Relaxed point defects in ScSb3Te6 (R-3m)

Each is one defect in a periodic cell, named by the atoms that it adds and removes. Nearby atoms may have rearranged, and its site needn't be the most stable one. Unless it was free, the lattice is the bulk crystal's, which may come from another functional.

Si in place of one Te atom (Sb18Sc6SiTe35, charge -2), relaxed in r2SCAN+rVV10:
60
Lattice="-4.2428 -2.4496 -10.3865 8.4855 4.8991 -10.3865 12.7283 -7.3487 0" pbc="T T T"
Sb 15.018 -3.762 -18.984
Sc 8.496 0.008 -18.981
Te 14.778 -6.158 -17.26
Te 6.448 1.193 -17.283
Te 8.477 -2.301 -17.178
Te 12.741 -2.475 -17.075
Te 8.497 -4.922 -14.083
Te 17.008 -4.874 -14.089
Te 12.72 -5.053 -13.985
Te 1.985 -1.151 -13.988
Te 14.981 -1.169 -14.034
Te 6.479 -1.148 -14.037
Te 10.479 -1.147 -13.988
Te 8.474 2.356 -13.878
Sb 6.374 -3.68 -12.463
Sb 14.855 -3.685 -12.46
Sb 4.237 0.015 -12.467
Sb 12.731 0.01 -12.466
Sb 2.125 -3.675 -12.443
Sb 10.605 -3.669 -12.44
Sb 8.477 -7.542 -12.18
Sc -0.011 -0.005 -12.173
Sc 8.47 -0.009 -12.184
Sb 6.531 3.772 -12.155
Te 6.346 -6.091 -10.387
Te 10.625 -6.094 -10.386
Te 0.037 -2.452 -10.388
Te 4.245 -2.454 -10.39
Te 8.487 -2.452 -10.389
Te 12.727 -2.449 -10.388
Te 16.934 -2.449 -10.387
Te 2.122 1.225 -10.386
Te 6.349 1.195 -10.39
Te 10.623 1.19 -10.386
Si 8.483 4.896 -10.387
Sc 8.5 -4.893 -8.591
Sb -2.306 -1.335 -8.638
Sc 4.254 2.455 -8.6
Sb 8.494 2.63 -8.585
Sb 4.24 -4.914 -8.306
Sb 12.735 -4.925 -8.3
Sb 2.112 -1.212 -8.309
Sb 6.363 -1.234 -8.342
Sb 10.601 -1.227 -8.314
Sb 14.844 -1.228 -8.333
Te 8.498 -7.257 -6.9
Te 6.493 -3.751 -6.788
Te 14.989 -3.749 -6.784
Te 4.253 0.152 -6.791
Te 10.491 -3.753 -6.737
Te 1.988 -3.731 -6.74
Te -0.033 -0.025 -6.682
Te 8.475 0.02 -6.695
Te 4.227 -2.425 -3.699
Te 8.493 -2.6 -3.601
Te 10.522 -6.094 -3.492
Te 2.195 1.256 -3.511
Sc 8.474 -4.907 -1.795
Sb 1.954 -1.143 -1.792
Te 6.365 -3.675 -0.001

Si in place of one Te atom (Sb18Sc6SiTe35), relaxed in r2SCAN+rVV10:
60
Lattice="-4.2428 -2.4496 -10.3865 8.4855 4.8991 -10.3865 12.7283 -7.3487 0" pbc="T T T"
Sc 8.566 -0.029 -19
Sb 14.927 -3.585 -18.466
Te 8.545 -2.327 -17.207
Te 6.649 1.178 -17.169
Te 12.73 -2.43 -17.006
Te 15.502 -5.744 -16.279
Si 16.753 -5.023 -14.125
Te 8.48 -4.907 -14.107
Te 12.634 -5.044 -14.015
Te 1.947 -1.238 -14.016
Te 6.459 -1.182 -14.023
Te 14.937 -1.17 -14.021
Te 8.473 2.297 -14.013
Te 10.435 -1.129 -13.937
Sb 6.167 3.559 -12.831
Sb 4.193 0.022 -12.652
Sb 14.841 -3.727 -12.645
Sb 8.464 -7.441 -12.362
Sb 2.11 -3.705 -12.425
Sb 6.34 -3.702 -12.399
Sb 10.577 -3.664 -12.426
Sb 12.691 -0.005 -12.404
Sc 12.649 -7.393 -12.224
Sc 8.409 0.027 -12.125
Te 14.739 -6.186 -10.455
Te 10.576 -6.132 -10.412
Te -0.021 -2.467 -10.408
Te 12.746 -2.456 -10.37
Te 17.011 -2.494 -10.375
Te 21.14 -2.485 -10.411
Te 4.247 -2.439 -10.366
Te 8.478 -2.414 -10.386
Te 14.875 1.199 -10.384
Te 6.352 1.279 -10.371
Te 6.365 -6.201 -10.317
Te 10.541 1.258 -10.316
Sc 4.04 2.328 -8.899
Sc 8.501 -4.815 -8.614
Sb -2.176 -1.258 -8.457
Sb 4.283 -4.812 -8.386
Sb 14.905 -1.269 -8.421
Sb 6.358 -1.163 -8.422
Sb 10.71 -1.242 -8.389
Sb 12.73 -4.914 -8.345
Sb 2.115 -1.217 -8.349
Sb 8.603 2.46 -8.08
Te 15.048 -3.782 -6.876
Te 4.256 0.222 -6.873
Te 8.584 -7.076 -6.784
Te 2.05 -3.726 -6.774
Te 6.498 -3.685 -6.82
Te 10.521 -3.707 -6.772
Te -0.036 -0.025 -6.676
Te 8.514 -0.019 -6.616
Te 4.226 -2.446 -3.719
Te 10.458 -6.063 -3.629
Te 2.177 1.25 -3.634
Te 8.485 -2.649 -3.544
Sb 2.023 -1.19 -1.963
Sc 8.468 -4.979 -1.733

Si in place of one Te atom (Sb18Sc6SiTe35, charge -1, atomic moments summing to 0.5 μB), relaxed in r2SCAN+rVV10:
60
Lattice="-4.2428 -2.4496 -10.3865 8.4855 4.8991 -10.3865 12.7283 -7.3487 0" pbc="T T T"
Sc 8.482 0.005 -18.954
Sb 14.829 -3.674 -18.708
Te 8.487 -2.321 -17.182
Te 2.019 1.167 -17.13
Te 6.466 1.164 -17.147
Te 12.703 -2.448 -17.022
Te 8.503 -4.899 -14.096
Si 16.988 -4.887 -14.095
Te 12.753 -5.046 -13.982
Te 6.481 -1.151 -14.036
Te 14.981 -1.17 -14.032
Te 2.007 -1.135 -13.987
Te 8.478 2.301 -13.979
Te 10.479 -1.158 -13.944
Sb 15.006 -3.756 -12.654
Sb 4.254 0.175 -12.667
Sb 6.226 3.592 -12.651
Sb 8.474 -7.377 -12.393
Sb 6.351 -3.653 -12.412
Sb 10.663 -3.661 -12.375
Sb 2.156 -3.633 -12.375
Sb 12.74 -0.021 -12.416
Sc 0.008 0.006 -12.146
Sc 8.459 -0.003 -12.142
Te 2.11 -6.115 -10.379
Te 6.361 -6.118 -10.382
Te 10.596 -6.131 -10.374
Te -0.013 -2.453 -10.376
Te 8.491 -2.464 -10.383
Te 12.758 -2.466 -10.365
Te 21.174 -2.47 -10.355
Te 4.243 -2.423 -10.367
Te 16.974 -2.44 -10.366
Te 2.118 1.222 -10.368
Te 6.376 1.218 -10.366
Te 10.609 1.217 -10.382
Sc 8.49 -4.901 -8.567
Sc 4.262 2.461 -8.614
Sb 4.236 -4.814 -8.376
Sb -2.212 -1.282 -8.387
Sb 10.682 -1.279 -8.383
Sb 2.116 -1.196 -8.353
Sb 6.364 -1.211 -8.367
Sb 14.865 -1.24 -8.359
Sb 12.751 -4.921 -8.344
Sb 8.475 2.424 -8.319
Te 8.486 -7.224 -6.766
Te 2.004 -3.727 -6.762
Te 6.476 -3.735 -6.793
Te 10.497 -3.739 -6.758
Te 14.974 -3.744 -6.804
Te 4.247 0.141 -6.816
Te -0.021 -0.015 -6.646
Te 8.48 -0.031 -6.64
Te 4.245 -2.434 -3.708
Te 10.471 -6.06 -3.591
Te 8.481 -2.596 -3.552
Te 2.242 1.289 -3.581
Sb 2.085 -1.219 -1.999
Sc 8.469 -4.919 -1.752
